Relaxed surfaces of TaAlSi (Fdd2)

Miller indices refer to the conventional cell with roughly a = 8.8 Å, b = 4.9 Å, c = 8.4 Å. A slab's termination, or an adsorbate's site, needn't be the most stable one. Unless it was free, the lattice is the bulk crystal's, which may come from another functional.

A (100) slab (8 Al, 8 Si and 8 Ta atoms), relaxed in r2SCAN:
24
Lattice="4.8768 0 0 -2.3503 4.2731 0 0 0 30.3609" pbc="T T F"
Al 2.278 1.493 7.392
Si 0.148 3.033 7.429
Ta -0.057 0.148 7.581
Ta -1.121 2.053 9.547
Si 1.302 0.704 9.673
Al 1.284 3.517 9.72
Al -1.182 3.514 11.834
Si 3.722 0.688 11.87
Ta 1.288 2.066 11.912
Ta 0.105 4.211 14.048
Al -0.014 1.398 14.102
Si 2.527 2.819 14.08
Al 2.425 1.398 16.259
Si 0.088 2.819 16.281
Ta 2.543 4.211 16.313
Ta 3.727 2.066 18.449
Si 1.283 0.688 18.491
Al 1.257 3.514 18.527
Al -1.155 3.517 20.641
Si 3.74 0.704 20.688
Ta 1.317 2.053 20.814
Ta 2.381 0.148 22.78
Si 2.587 3.033 22.931
Al -0.16 1.493 22.969

A (111) slab (16 Al, 16 Si and 16 Ta atoms), relaxed in r2SCAN with the first 20 atoms held:
48
Lattice="5.0669 0 0 2.4317 9.4456 0 0 0 30.287" pbc="T T F"
Al 3.749 4.066 12.554
Al 4.965 8.788 12.554
Ta 5.067 0.022 12.904
Ta 6.283 4.745 12.904
Ta 2.533 1.888 13.866
Ta 3.749 6.611 13.866
Si 5.067 2.501 14.182
Si 6.283 7.223 14.182
Si 2.533 4.366 15.144
Si 3.749 9.089 15.144
Al 3.851 0.217 15.439
Al 5.067 4.94 15.439
Al 1.318 2.083 16.401
Al 2.533 6.806 16.401
Ta 3.851 2.762 16.751
Ta 5.067 7.485 16.751
Ta 1.318 4.628 17.713
Ta 2.533 9.351 17.713
Si 2.635 0.518 18.029
Si 3.851 5.241 18.029
Si 2.153 8.168 7.472
Al 4.571 9.073 7.769
Al 2.878 4.348 7.935
Al 5.011 1.25 8.666
Al 6.138 6.086 8.72
Ta 3.618 6.756 9.131
Ta 2.452 2.018 9.178
Ta 4.89 3.797 9.835
Ta 6.132 8.596 9.946
Si 2.359 4.503 10.415
Si 3.605 9.203 10.384
Si 3.721 1.584 11.336
Si 4.94 6.31 11.29
Al 1.161 2.216 11.605
Al 2.391 6.936 11.596
Si 5.185 2.396 18.988
Si 6.451 7.106 19.023
Al 2.653 2.973 19.3
Al 3.912 7.687 19.288
Al 5.219 4.821 20.059
Al 3.908 0.134 20.317
Ta 1.385 0.839 20.649
Ta 2.711 5.531 20.795
Ta 4.107 2.668 21.494
Ta 5.274 7.243 21.534
Si 2.819 8.066 21.695
Si 1.623 3.133 21.873
Si 5.09 4.892 22.479

A (113) slab (10 Al, 10 Si and 10 Ta atoms), relaxed in r2SCAN with the first 12 atoms held:
30
Lattice="5.0669 0 0 -1.4195 7.7307 0 0 0 24.9421" pbc="T T F"
Ta 0 0.014 10.442
Al 1.216 2.555 10.388
Si 2.432 5.162 10.433
Ta 2.533 1.153 12.204
Al 3.749 3.695 12.15
Si -0.102 6.302 12.196
Al 2.432 6.652 12.738
Si 0 1.528 12.783
Ta 1.216 4.11 12.792
Al 1.318 0.061 14.5
Si 2.533 2.667 14.546
Ta 3.749 5.25 14.555
Al 0.01 3.375 7.389
Ta 3.761 0.851 7.642
Si 1.259 5.754 7.583
Al 3.746 6.266 7.963
Si 1.214 1.177 8.068
Ta 2.567 3.575 8.197
Ta -0.121 4.803 9.831
Al 1.104 7.322 9.772
Si 3.776 2.203 9.946
Al -0.003 2.992 15.017
Si 1.201 5.657 15.082
Ta 3.859 0.481 15.196
Al 2.41 4.19 16.816
Si -1.245 6.803 16.841
Ta 1.275 1.642 16.863
Ta -0.121 4.519 17.308
Si 3.833 2.076 17.423
Al 1.268 6.992 17.377

A (110) slab (10 Al, 10 Si and 10 Ta atoms), relaxed in r2SCAN:
30
Lattice="5.0669 0 0 0 8.3959 0 0 0 23.5554" pbc="T T F"
Al 4.7 5.835 7.393
Al 2.53 7.631 7.357
Ta 2.426 2.005 7.5
Ta 5.06 0.174 7.551
Si 4.949 2.745 7.615
Si 2.211 4.672 7.561
Ta 1.283 6.302 9.531
Ta 3.882 4.261 9.578
Si 3.813 7.066 9.624
Si 1.296 0.719 9.657
Al 3.812 1.365 9.658
Al 1.336 3.421 9.681
Ta 2.635 0.014 11.778
Ta 0.102 2.124 11.778
Si 2.635 2.834 11.778
Si 0.102 4.902 11.778
Al 2.635 5.574 11.778
Al 0.102 7.609 11.778
Si 3.974 0.719 13.898
Al 1.458 1.365 13.897
Al 3.934 3.421 13.874
Si 1.458 7.066 13.931
Ta 1.388 4.261 13.978
Ta 3.987 6.302 14.024
Si 0.321 2.745 15.94
Ta 0.21 0.174 16.005
Si 3.059 4.672 15.995
Ta 2.845 2.005 16.055
Al 0.57 5.835 16.162
Al 2.74 7.631 16.199
